Relaxed structures: Pbcn W2C(010) on P-31m CaSb2O6(10-11)

3 cells of W2C(010) on 2 of CaSb2O6(10-11), with [001] along [1-210]; the film is strained by +1.1% and −4.3% in the plane and +2.0% along its normal. The learned potential PET-MAD placed the film on the substrate, for up to three pairs of terminations. DFT then relaxed up to 6 Å on each side of the interface, with the rest of the substrate held and the rest of the film rigid, and the same atoms of each slab alone.

The interface (24 C, 12 Ca, 72 O, 24 Sb and 48 W atoms), relaxed in r2SCAN+rVV10:
180
Lattice="5.2529 0 0 0 13.5038 0 0 0 46.08" pbc="T T F"
O 3.698 1.977 7.05
O 1.072 8.729 7.05
O 1.981 5.963 7.19
O 4.607 12.715 7.19
Sb 5.184 0.883 7.777
O 0.947 2.647 7.806
Sb 2.557 7.635 7.777
O 3.573 9.399 7.806
Ca 0.154 4.924 8.181
Ca 2.78 11.676 8.181
O 1.723 0.292 8.416
O 4.349 7.044 8.416
Sb 2.632 2.077 8.692
Sb 0.006 8.829 8.692
O 3.327 3.91 9.117
O 0.701 10.662 9.117
O 4.249 1.152 9.481
O 1.623 7.904 9.481
O 0.967 5.018 10.364
O 3.593 11.77 10.364
O 1.895 2.295 10.547
O 4.522 9.047 10.547
Sb 2.631 4.1 10.975
Sb 0.005 10.852 10.975
O 3.588 5.831 11.262
O 0.962 12.583 11.262
Ca 0.007 1.252 11.581
Ca 2.633 8.004 11.581
O 4.285 3.405 11.842
O 1.659 10.157 11.842
Sb 0 5.131 12.108
Sb 2.626 11.883 12.108
O 3.32 0.207 12.494
O 0.694 6.959 12.494
O 1.66 4.218 12.727
O 4.287 10.97 12.727
O 0.966 1.334 13.73
O 3.593 8.086 13.73
O 4.559 5.346 13.964
O 1.933 12.098 13.964
Sb 2.626 0.422 14.349
Sb 0 7.174 14.349
O 3.593 2.144 14.618
O 0.966 8.896 14.618
Ca 2.626 4.309 14.91
Ca 0 11.061 14.91
O 1.66 6.474 15.201
O 4.287 13.225 15.201
Sb 0 1.444 15.47
Sb 2.626 8.196 15.47
O 0.694 3.272 15.855
O 3.32 10.024 15.855
O 1.66 0.531 16.089
O 4.287 7.283 16.089
O 3.593 4.399 17.092
O 0.966 11.151 17.092
O 4.559 1.659 17.326
O 1.933 8.411 17.326
Sb 0 3.487 17.711
Sb 2.626 10.239 17.711
O 0.966 5.209 17.98
O 3.593 11.961 17.98
Ca 2.626 0.622 18.271
Ca 0 7.374 18.271
O 1.66 2.787 18.562
O 4.287 9.539 18.562
Sb 2.626 4.509 18.831
Sb 0 11.261 18.831
O 3.32 6.337 19.217
O 0.694 13.089 19.217
O 4.287 3.596 19.451
O 1.66 10.348 19.451
O 3.593 0.712 20.453
O 0.966 7.464 20.453
O 1.933 4.724 20.687
O 4.559 11.476 20.687
Sb 2.625 6.551 21.052
Sb 5.247 13.305 21.068
O 0.95 1.522 21.375
O 3.574 8.282 21.358
Ca 0.025 3.722 21.707
Ca 2.62 10.446 21.695
O 4.288 5.86 21.881
O 1.647 12.612 21.957
Sb 2.623 0.829 22.198
Sb 5.249 7.573 22.166
O 3.329 2.645 22.519
O 0.668 9.386 22.621
O 1.644 6.636 22.77
O 4.272 13.39 22.812
O 1.054 3.857 23.943
O 4.601 7.686 24.032
O 3.531 10.444 23.971
O 2.013 1.069 24.098
Sb 2.745 2.934 24.399
O 3.74 4.614 24.502
Sb 5.217 9.524 24.494
Ca 2.68 6.669 24.821
O 0.833 11.268 24.788
Ca 0.008 0.011 24.932
O 4.431 2.2 25.223
O 1.646 8.846 25.367
Sb 0.022 3.951 25.715
Sb 2.522 10.589 25.739
O 2.007 3.196 26.207
O 4.273 9.292 26.232
O 3.607 6.413 26.796
O 3.852 13.095 26.771
C 0.936 1.651 28.011
C 1 6.367 27.956
C 1.009 10.836 27.998
W 4.638 5.223 28.149
W 2.666 11.96 28.144
W 2.525 2.946 28.198
W 2.671 7.361 28.219
W 4.675 9.631 28.198
W 4.615 0.516 28.264
C 3.629 1.813 29.519
W 0.105 2.964 29.532
C 3.638 10.794 29.511
W 1.892 0.638 29.649
W 1.851 5.086 29.576
C 3.628 6.279 29.59
W 0.148 7.476 29.639
W 1.891 9.604 29.581
W 0.184 11.927 29.663
W 2.794 11.89 31.139
W 4.492 0.7 31.174
W 2.749 2.857 31.191
C 0.987 4.006 31.157
W 4.501 5.188 31.151
W 2.766 7.371 31.186
C 1.023 8.566 31.191
W 4.511 9.718 31.196
C 1.019 13.048 31.205
W 1.901 0.695 32.701
W 0.114 2.888 32.706
C 3.628 4.044 32.669
W 1.868 5.179 32.687
W 0.133 7.381 32.683
C 3.638 8.537 32.677
W 1.901 9.692 32.703
W 0.124 11.876 32.688
C 3.636 13.033 32.681
W 4.514 0.628 34.263
C 1.008 1.786 34.26
W 2.756 2.941 34.258
W 4.514 5.129 34.263
C 1.008 6.288 34.26
W 2.756 7.443 34.258
W 4.514 9.631 34.263
C 1.008 10.789 34.26
W 2.756 11.944 34.258
W 1.87 0.631 35.771
C 3.635 1.787 35.776
W 0.147 2.942 35.77
W 1.87 5.133 35.771
C 3.635 6.288 35.776
W 0.147 7.443 35.77
W 1.87 9.634 35.771
C 3.635 10.79 35.776
W 0.147 11.944 35.77
W 4.537 0.742 37.387
W 2.738 2.833 37.386
C 1.01 4.036 37.377
W 4.537 5.243 37.387
W 2.738 7.334 37.386
C 1.01 8.537 37.377
W 4.537 9.744 37.387
W 2.738 11.835 37.386
C 1.01 13.038 37.377
W 2.035 0.728 38.662
W 5.24 2.845 38.665
W 2.035 5.229 38.662
W 5.24 7.347 38.665
W 2.035 9.731 38.662
W 5.24 11.848 38.665
C 3.634 4.034 39.012
C 3.634 8.536 39.012
C 3.634 13.037 39.012

The strained slab of Pbcn W2C(010) alone (24 C and 48 W atoms), relaxed in r2SCAN+rVV10:
72
Lattice="5.2529 0 0 0 13.5038 0 0 0 25.6" pbc="T T F"
C 1.004 1.766 7.28
C 1.004 6.267 7.28
C 1.004 10.769 7.28
W 4.655 0.564 7.619
W 2.606 2.967 7.619
W 4.655 5.065 7.619
W 2.606 7.468 7.619
W 4.655 9.566 7.619
W 2.606 11.969 7.619
W 1.896 0.567 8.884
C 3.63 1.766 8.875
W 0.113 2.964 8.884
W 1.896 5.069 8.884
C 3.631 6.267 8.875
W 0.113 7.465 8.884
W 1.896 9.57 8.884
C 3.631 10.768 8.875
W 0.113 11.966 8.884
W 4.476 0.688 10.505
W 2.785 2.843 10.506
C 1.004 4.016 10.479
W 4.476 5.189 10.505
W 2.785 7.344 10.506
C 1.004 8.517 10.479
W 4.476 9.69 10.505
W 2.785 11.845 10.506
C 1.004 13.019 10.479
W 1.877 0.666 12.018
W 0.131 2.864 12.018
C 3.631 4.017 12.007
W 1.877 5.168 12.018
W 0.131 7.366 12.018
C 3.631 8.518 12.007
W 1.877 9.669 12.018
W 0.131 11.867 12.018
C 3.631 13.019 12.007
W 4.51 0.608 13.588
C 1.003 1.766 13.584
W 2.752 2.921 13.582
W 4.51 5.109 13.588
C 1.003 6.267 13.584
W 2.752 7.422 13.582
W 4.51 9.61 13.588
C 1.003 10.768 13.584
W 2.752 11.923 13.582
W 1.866 0.611 15.095
C 3.63 1.767 15.1
W 0.142 2.921 15.094
W 1.866 5.112 15.095
C 3.63 6.268 15.1
W 0.142 7.422 15.094
W 1.866 9.613 15.095
C 3.63 10.769 15.1
W 0.142 11.924 15.094
W 4.532 0.721 16.711
W 2.733 2.812 16.71
C 1.005 4.015 16.701
W 4.532 5.223 16.711
W 2.733 7.313 16.71
C 1.005 8.517 16.701
W 4.532 9.724 16.711
W 2.733 11.814 16.71
C 1.005 13.018 16.701
W 2.031 0.707 17.986
W 5.236 2.825 17.989
W 2.031 5.209 17.986
W 5.236 7.326 17.989
W 2.031 9.71 17.986
W 5.236 11.827 17.989
C 3.629 4.014 18.337
C 3.629 8.515 18.337
C 3.629 13.016 18.337

The interface (24 C, 12 Ca, 72 O, 24 Sb and 48 W atoms), relaxed in r2SCAN+rVV10:
180
Lattice="5.2529 0 0 0 13.5038 0 0 0 46.08" pbc="T T F"
O 3.698 1.977 7.018
O 1.072 8.729 7.018
O 1.981 5.963 7.157
O 4.607 12.715 7.157
Sb 5.184 0.883 7.745
Sb 2.557 7.635 7.745
O 0.947 2.647 7.774
O 3.573 9.399 7.774
Ca 0.154 4.924 8.149
Ca 2.78 11.676 8.149
O 1.723 0.292 8.384
O 4.349 7.044 8.384
Sb 2.632 2.077 8.659
Sb 0.006 8.829 8.659
O 3.327 3.91 9.085
O 0.701 10.662 9.085
O 4.249 1.152 9.449
O 1.623 7.904 9.449
O 0.967 5.018 10.331
O 3.593 11.77 10.331
O 1.895 2.295 10.515
O 4.522 9.047 10.515
Sb 2.631 4.1 10.942
Sb 0.005 10.852 10.942
O 3.588 5.831 11.23
O 0.962 12.583 11.23
Ca 0.007 1.252 11.549
Ca 2.633 8.004 11.549
O 4.285 3.405 11.81
O 1.659 10.157 11.81
Sb 0 5.131 12.076
Sb 2.626 11.883 12.076
O 3.32 0.207 12.461
O 0.694 6.959 12.461
O 1.66 4.218 12.695
O 4.287 10.97 12.695
O 0.966 1.334 13.698
O 3.593 8.086 13.698
O 4.559 5.346 13.932
O 1.933 12.098 13.932
Sb 2.626 0.422 14.317
Sb 0 7.174 14.317
O 3.593 2.144 14.586
O 0.966 8.896 14.586
Ca 2.626 4.309 14.877
Ca 0 11.061 14.877
O 1.66 6.474 15.168
O 4.287 13.225 15.168
Sb 0 1.444 15.437
Sb 2.626 8.196 15.437
O 0.694 3.272 15.823
O 3.32 10.024 15.823
O 1.66 0.531 16.057
O 4.287 7.283 16.057
O 3.593 4.399 17.059
O 0.966 11.151 17.059
O 4.559 1.659 17.293
O 1.933 8.411 17.293
Sb 0 3.487 17.679
Sb 2.626 10.239 17.679
O 0.966 5.209 17.948
O 3.593 11.961 17.948
Ca 2.626 0.622 18.239
Ca 0 7.374 18.239
O 1.66 2.787 18.53
O 4.287 9.539 18.53
Sb 2.626 4.509 18.799
Sb 0 11.261 18.799
O 3.32 6.337 19.184
O 0.694 13.089 19.184
O 4.287 3.596 19.418
O 1.66 10.348 19.418
O 3.593 0.712 20.421
O 0.966 7.464 20.421
O 1.933 4.724 20.655
O 4.559 11.476 20.655
Sb 2.623 6.554 21.037
Sb 5.249 13.299 21.018
O 0.944 1.525 21.322
O 3.579 8.277 21.35
Ca 5.244 3.695 21.646
Ca 2.657 10.472 21.709
O 4.277 5.862 21.92
O 1.651 12.608 21.863
Sb 2.617 0.818 22.131
Sb 0.001 7.585 22.17
O 0.698 9.4 22.518
O 3.295 2.628 22.581
O 4.26 13.376 22.732
O 1.652 6.639 22.78
O 0.902 3.687 23.91
O 1.969 0.934 24.001
O 3.681 10.605 23.97
O 4.642 7.799 24.067
Sb 2.586 2.774 24.448
Sb 0.111 9.663 24.41
O 1.103 11.337 24.548
O 3.448 4.523 24.735
Ca 0.044 13.4 24.76
Ca 2.651 6.761 24.893
O 1.811 8.926 25.207
O 4.275 2.099 25.313
Sb 5.137 3.849 25.666
Sb 2.648 10.67 25.771
O 1.685 2.581 26.212
O 4.598 9.804 26.223
O 0.961 13.141 26.74
O 1.242 6.349 26.766
C 3.643 4.124 28.038
C 3.61 13.089 28.046
W 0.18 5.069 28.106
C 3.596 8.344 28.085
W 1.912 12.039 28.126
W 0.087 0.476 28.234
W 1.947 3.046 28.157
W 1.844 7.467 28.2
W 0.069 9.507 28.157
C 1.034 1.802 29.591
W 2.755 9.653 29.628
C 0.998 10.758 29.567
W 2.744 0.62 29.744
W 4.54 2.924 29.666
C 0.996 6.251 29.657
W 4.527 11.924 29.698
W 2.739 5.097 29.754
W 4.543 7.471 29.776
W 1.893 11.932 31.149
W 0.138 0.624 31.181
C 3.647 1.796 31.205
W 1.903 2.941 31.179
W 0.123 5.118 31.193
C 3.638 6.28 31.22
W 1.895 7.428 31.2
W 0.124 9.614 31.174
C 3.626 10.763 31.194
W 2.747 0.666 32.747
W 4.526 11.882 32.739
W 4.533 2.87 32.761
C 1.013 4.019 32.776
W 2.747 5.176 32.762
W 4.528 7.378 32.771
C 1.009 8.537 32.772
W 2.744 9.686 32.752
C 1.014 13.02 32.763
W 0.127 0.682 34.284
W 1.895 2.871 34.29
C 3.638 4.026 34.267
W 0.127 5.183 34.284
W 1.895 7.372 34.29
C 3.638 8.527 34.267
W 0.127 9.684 34.284
W 1.895 11.873 34.29
C 3.638 13.028 34.267
W 2.755 0.624 35.83
C 1.01 1.773 35.84
W 4.522 2.924 35.834
W 2.755 5.125 35.83
C 1.01 6.274 35.84
W 4.522 7.426 35.834
W 2.755 9.627 35.83
C 1.01 10.776 35.84
W 4.522 11.927 35.834
W 0.123 0.627 37.38
C 3.637 1.773 37.382
W 1.903 2.921 37.375
W 0.123 5.129 37.38
C 3.637 6.274 37.382
W 1.903 7.422 37.375
W 0.123 9.63 37.38
C 3.637 10.775 37.382
W 1.903 11.923 37.375
W 2.733 0.486 38.778
W 4.542 3.063 38.779
W 2.733 4.987 38.778
W 4.542 7.564 38.779
W 2.733 9.488 38.778
W 4.542 12.065 38.779
C 1.011 4.023 39.062
C 1.011 8.524 39.062
C 1.011 13.025 39.062

The strained slab of Pbcn W2C(010) alone (24 C and 48 W atoms), relaxed in r2SCAN+rVV10:
72
Lattice="5.2529 0 0 0 13.5038 0 0 0 25.6" pbc="T T F"
C 3.62 4.011 7.233
C 3.62 8.513 7.233
C 3.62 13.014 7.233
W 0.113 0.439 7.519
W 1.874 3.083 7.519
W 0.113 4.94 7.519
W 1.874 7.585 7.519
W 0.113 9.441 7.519
W 1.874 12.086 7.519
C 0.993 1.761 8.895
C 0.993 6.262 8.895
C 0.993 10.764 8.895
W 2.713 0.583 8.992
W 4.527 2.94 8.993
W 2.713 5.084 8.992
W 4.527 7.441 8.993
W 2.713 9.585 8.992
W 4.527 11.943 8.993
W 0.111 0.603 10.464
C 3.62 1.762 10.477
W 1.875 2.919 10.463
W 0.111 5.105 10.464
C 3.62 6.263 10.477
W 1.875 7.421 10.463
W 0.111 9.606 10.464
C 3.62 10.764 10.477
W 1.875 11.922 10.463
W 2.726 0.668 12.046
W 4.514 2.855 12.046
W 2.726 5.17 12.046
W 4.514 7.356 12.046
W 2.726 9.671 12.046
W 4.514 11.857 12.046
C 0.994 4.011 12.05
C 0.994 8.513 12.05
C 0.994 13.014 12.05
C 3.62 4.012 13.549
C 3.62 8.513 13.549
C 3.62 13.014 13.549
W 0.108 0.668 13.566
W 1.877 2.857 13.571
W 0.108 5.169 13.566
W 1.877 7.358 13.571
W 0.108 9.671 13.566
W 1.877 11.859 13.571
W 2.737 0.61 15.112
C 0.992 1.759 15.122
W 4.503 2.91 15.115
W 2.737 5.111 15.112
C 0.992 6.26 15.122
W 4.503 7.412 15.115
W 2.737 9.613 15.112
C 0.992 10.762 15.122
W 4.503 11.913 15.115
W 0.105 0.614 16.661
C 3.619 1.759 16.664
W 1.884 2.907 16.657
W 0.105 5.115 16.661
C 3.619 6.26 16.664
W 1.884 7.408 16.657
W 0.105 9.616 16.661
C 3.619 10.761 16.664
W 1.884 11.909 16.657
W 2.715 0.472 18.059
W 4.523 3.049 18.061
W 2.715 4.973 18.059
W 4.523 7.55 18.061
W 2.715 9.474 18.059
W 4.523 12.051 18.061
C 0.993 4.009 18.344
C 0.993 8.51 18.344
C 0.993 13.011 18.344
